Relaxed structures from a DFT study of interstitial Ti inside the layer in free-standing monolayer 2H-MoTe2

They can include metastable forms and reference structures, such as a clean host or a free molecule. Learned potentials proposed many of the starting structures, and made any amorphous part.

A slab (Mo36Te72Ti, charge -2), relaxed in rev-vdW-DF2:
109
Lattice="21.2289 0 0 -10.6145 18.3848 0 0 0 20" pbc="T T F"
Te -1.764 5.284 8.111
Te 1.793 5.355 8.091
Te 8.765 17.249 8.127
Te -5.184 17.27 8.079
Te 5.178 17.274 8.085
Te 7.061 2.025 8.193
Te 10.618 2.038 8.184
Te 14.178 2.021 8.2
Te 0.028 2.323 8.16
Te 5.285 5.108 8.203
Te 8.843 5.095 8.203
Te 12.404 5.092 8.202
Te 15.961 5.093 8.198
Te -3.551 8.221 8.188
Te 7.079 8.166 8.194
Te 10.621 8.158 8.187
Te 14.159 8.16 8.194
Te -0.006 8.271 8.188
Te 3.559 8.253 8.184
Te -5.301 11.234 8.173
Te 5.296 11.244 8.171
Te 8.831 11.216 8.198
Te 12.394 11.228 8.21
Te -1.768 11.259 8.177
Te 1.757 11.265 8.179
Te 10.59 14.243 8.152
Te -7.034 14.286 8.2
Te -3.5 14.259 8.177
Te -0.005 14.295 8.173
Te 3.492 14.267 8.177
Te 7.027 14.275 8.214
Te -1.755 17.349 8.201
Te 1.744 17.348 8.195
Te 17.774 1.945 8.306
Te 3.463 1.983 8.278
Te -8.877 17.27 8.267
Mo 10.61 0.004 10
Ti 19.886 0.732 10
Mo 1.502 0.927 10
Mo 8.844 3.037 10
Mo 12.386 3.039 10
Mo 5.311 3.056 10
Mo 15.939 3.051 10
Mo -1.755 3.398 10
Mo 1.769 3.517 10
Mo 7.062 6.124 10
Mo 10.623 6.119 10
Mo 14.184 6.118 10
Mo -3.516 6.195 10
Mo 3.536 6.231 10
Mo 0.018 6.251 10
Mo -5.312 9.217 10
Mo -1.782 9.249 10
Mo 5.319 9.229 10
Mo 8.852 9.168 10
Mo 12.385 9.169 10
Mo 1.774 9.254 10
Mo -7.028 12.239 10
Mo -3.531 12.237 10
Mo 3.523 12.243 10
Mo 7.033 12.22 10
Mo 10.597 12.237 10
Mo -0.007 12.273 10
Mo 12.348 15.145 10
Mo 8.851 15.206 10
Mo -5.203 15.316 10
Mo -1.754 15.288 10
Mo 1.74 15.293 10
Mo 5.201 15.312 10
Mo -6.809 18.092 10
Mo 6.823 18.096 10
Mo 3.524 18.336 10
Mo -3.545 18.35 10
Te 17.774 1.945 11.694
Te 3.463 1.983 11.722
Te -8.877 17.27 11.734
Te 7.061 2.024 11.807
Te 10.617 2.038 11.816
Te 14.178 2.021 11.8
Te 0.029 2.323 11.841
Te 5.285 5.108 11.797
Te 8.843 5.095 11.797
Te 12.404 5.092 11.798
Te 15.96 5.093 11.802
Te -3.551 8.221 11.813
Te 7.079 8.167 11.806
Te 10.621 8.158 11.813
Te 14.159 8.16 11.806
Te -0.006 8.272 11.813
Te 3.559 8.253 11.816
Te -5.301 11.234 11.827
Te 5.296 11.244 11.828
Te 8.831 11.216 11.802
Te 12.394 11.228 11.791
Te -1.768 11.259 11.823
Te 1.757 11.265 11.821
Te 10.59 14.243 11.848
Te -7.034 14.286 11.8
Te -3.5 14.259 11.823
Te -0.005 14.295 11.826
Te 3.492 14.267 11.822
Te 7.027 14.275 11.786
Te -1.755 17.349 11.799
Te 1.744 17.348 11.805
Te -1.764 5.284 11.89
Te 1.793 5.355 11.909
Te 8.765 17.249 11.873
Te -5.184 17.27 11.921
Te 5.178 17.274 11.915
